Relaxed structures from a DFT study of NH2NH adsorbed on Mo(110) precovered with 6.2 O per nm²

They can include metastable forms and reference structures, such as a clean host or a free molecule. Learned potentials proposed many of the starting structures, and made any amorphous part.

A slab (H3Mo64N2O7), relaxed in rev-vdW-DF2 with the first 32 atoms held:
76
Lattice="10.9074 0 0 -3.6358 10.2836 0 0 0 22.5" pbc="T T F"
Mo 0 0 6
Mo 2.727 0 6
Mo 5.454 0 6
Mo 8.181 0 6
Mo -0.909 2.571 6
Mo 1.818 2.571 6
Mo 4.545 2.571 6
Mo 7.272 2.571 6
Mo -1.818 5.142 6
Mo 0.909 5.142 6
Mo 3.636 5.142 6
Mo 6.363 5.142 6
Mo -2.727 7.713 6
Mo 0 7.713 6
Mo 2.727 7.713 6
Mo 5.454 7.713 6
Mo 0.909 1.285 8.226
Mo 3.636 1.285 8.226
Mo 6.363 1.285 8.226
Mo 9.089 1.285 8.226
Mo 0 3.856 8.226
Mo 2.727 3.856 8.226
Mo 5.454 3.856 8.226
Mo 8.181 3.856 8.226
Mo -0.909 6.427 8.226
Mo 1.818 6.427 8.226
Mo 4.545 6.427 8.226
Mo 7.272 6.427 8.226
Mo -1.818 8.998 8.226
Mo 0.909 8.998 8.226
Mo 3.636 8.998 8.226
Mo 6.363 8.998 8.226
Mo 1.785 2.572 10.446
Mo 4.513 2.587 10.439
Mo 9.973 2.589 10.44
Mo -0.019 7.712 10.449
Mo 2.709 7.721 10.417
Mo 5.445 7.723 10.436
Mo 8.164 7.734 10.436
Mo 2.721 0.001 10.498
Mo 8.175 0.002 10.491
Mo 10.898 0 10.495
Mo 7.245 2.587 10.45
Mo 0.902 5.141 10.494
Mo 3.635 5.135 10.505
Mo 6.355 5.149 10.495
Mo 9.076 5.144 10.495
Mo 1.808 10.279 10.484
Mo 3.52 1.343 12.65
Mo 6.194 1.373 12.638
Mo -1.057 6.515 12.64
Mo 4.385 6.547 12.634
Mo 0.744 1.356 12.652
Mo 8.989 1.371 12.651
Mo 0.039 3.852 12.719
Mo 2.772 3.869 12.699
Mo 8.21 3.855 12.723
Mo 1.75 6.468 12.653
Mo 7.17 6.497 12.65
Mo -1.77 8.99 12.717
Mo 0.953 8.982 12.696
Mo 3.691 8.988 12.704
Mo 6.426 9.001 12.718
Mo 5.464 3.802 12.766
O -1.338 4.887 13.838
O -0.41 10.028 13.842
O 2.327 10.01 13.828
O 5.035 10.049 13.831
O 1.386 4.889 13.858
O 6.823 4.918 13.866
O -3.136 10.02 13.861
N 4.142 4.231 14.366
N 4.28 5.628 14.739
H 4.132 3.635 15.203
H 5.153 5.747 15.274
H 3.478 5.932 15.306

A slab (H3Mo64N2O7), relaxed in rev-vdW-DF2 with the first 32 atoms held:
76
Lattice="10.9074 0 0 -3.6358 10.2836 0 0 0 22.5" pbc="T T F"
Mo 0 0 6
Mo 2.727 0 6
Mo 5.454 0 6
Mo 8.181 0 6
Mo -0.909 2.571 6
Mo 1.818 2.571 6
Mo 4.545 2.571 6
Mo 7.272 2.571 6
Mo -1.818 5.142 6
Mo 0.909 5.142 6
Mo 3.636 5.142 6
Mo 6.363 5.142 6
Mo -2.727 7.713 6
Mo 0 7.713 6
Mo 2.727 7.713 6
Mo 5.454 7.713 6
Mo 0.909 1.285 8.226
Mo 3.636 1.285 8.226
Mo 6.363 1.285 8.226
Mo 9.089 1.285 8.226
Mo 0 3.856 8.226
Mo 2.727 3.856 8.226
Mo 5.454 3.856 8.226
Mo 8.181 3.856 8.226
Mo -0.909 6.427 8.226
Mo 1.818 6.427 8.226
Mo 4.545 6.427 8.226
Mo 7.272 6.427 8.226
Mo -1.818 8.998 8.226
Mo 0.909 8.998 8.226
Mo 3.636 8.998 8.226
Mo 6.363 8.998 8.226
Mo 1.789 2.591 10.436
Mo 4.533 2.563 10.439
Mo 7.28 2.558 10.432
Mo 0.003 7.714 10.419
Mo 5.416 7.717 10.425
Mo 8.167 0.006 10.488
Mo 10.874 0.019 10.498
Mo -0.888 2.569 10.47
Mo -1.801 5.136 10.491
Mo 3.635 5.135 10.493
Mo 6.359 5.133 10.486
Mo 0.926 5.159 10.474
Mo 2.717 7.721 10.462
Mo 8.165 7.729 10.473
Mo -0.921 10.282 10.468
Mo 1.825 10.282 10.484
Mo 3.559 1.364 12.583
Mo 1.67 6.496 12.642
Mo 7.099 6.489 12.628
Mo -1.764 8.942 12.61
Mo 0.997 1.296 12.74
Mo 6.308 1.344 12.704
Mo 8.257 3.848 12.689
Mo 2.819 3.867 12.695
Mo 5.54 3.853 12.676
Mo -0.967 6.458 12.668
Mo 4.469 6.517 12.682
Mo 0.846 9.009 12.685
Mo 3.724 8.975 12.663
Mo 6.41 8.951 12.691
Mo 8.979 1.424 12.759
Mo 0.054 3.811 12.752
O 4.881 0.372 13.804
O 4.177 4.894 13.832
O 6.899 4.865 13.833
O 7.642 0.284 13.877
O -1.329 4.881 13.87
O 1.492 4.878 13.858
O -3.151 9.859 13.859
N 0.233 2.386 14.392
N 9.903 1.778 14.81
H 0.814 2.671 15.194
H 10.091 0.897 15.312
H 9.352 2.41 15.405

A slab (H3Mo64N2O7), relaxed in rev-vdW-DF2 with the first 32 atoms held:
76
Lattice="10.9074 0 0 -3.6358 10.2836 0 0 0 22.5" pbc="T T F"
Mo 0 0 6
Mo 2.727 0 6
Mo 5.454 0 6
Mo 8.181 0 6
Mo -0.909 2.571 6
Mo 1.818 2.571 6
Mo 4.545 2.571 6
Mo 7.272 2.571 6
Mo -1.818 5.142 6
Mo 0.909 5.142 6
Mo 3.636 5.142 6
Mo 6.363 5.142 6
Mo -2.727 7.713 6
Mo 0 7.713 6
Mo 2.727 7.713 6
Mo 5.454 7.713 6
Mo 0.909 1.285 8.226
Mo 3.636 1.285 8.226
Mo 6.363 1.285 8.226
Mo 9.089 1.285 8.226
Mo 0 3.856 8.226
Mo 2.727 3.856 8.226
Mo 5.454 3.856 8.226
Mo 8.181 3.856 8.226
Mo -0.909 6.427 8.226
Mo 1.818 6.427 8.226
Mo 4.545 6.427 8.226
Mo 7.272 6.427 8.226
Mo -1.818 8.998 8.226
Mo 0.909 8.998 8.226
Mo 3.636 8.998 8.226
Mo 6.363 8.998 8.226
Mo 7.252 2.578 10.417
Mo -0.031 7.73 10.434
Mo 5.422 7.715 10.416
Mo 8.144 7.724 10.448
Mo 5.435 0.012 10.486
Mo 8.17 -0.001 10.471
Mo -0.902 2.567 10.476
Mo 1.793 2.591 10.453
Mo 4.531 2.568 10.454
Mo -1.816 5.142 10.494
Mo 3.628 5.14 10.496
Mo 6.349 5.135 10.488
Mo 0.915 5.168 10.466
Mo 2.717 7.732 10.469
Mo -0.933 10.282 10.496
Mo 7.258 10.282 10.495
Mo 3.49 1.36 12.639
Mo 8.957 1.44 12.627
Mo 1.613 6.455 12.626
Mo 7.087 6.536 12.627
Mo 3.677 8.968 12.618
Mo 6.376 1.301 12.684
Mo 5.491 3.828 12.701
Mo 2.778 3.869 12.716
Mo 8.199 3.887 12.682
Mo -1.028 6.491 12.658
Mo 4.452 6.51 12.672
Mo -1.808 8.988 12.711
Mo 0.929 8.976 12.707
Mo 6.352 9.015 12.692
Mo 0.914 1.365 12.753
Mo 0.026 3.862 12.757
O 4.139 4.901 13.84
O 6.85 4.89 13.818
O -0.421 9.992 13.844
O 2.335 9.97 13.824
O -1.376 4.911 13.861
O 1.455 4.876 13.899
O -3.244 9.964 13.88
N 0.092 2.424 14.383
N 9.751 1.803 14.759
H 0.658 2.68 15.205
H 9.948 0.929 15.27
H 9.184 2.432 15.342
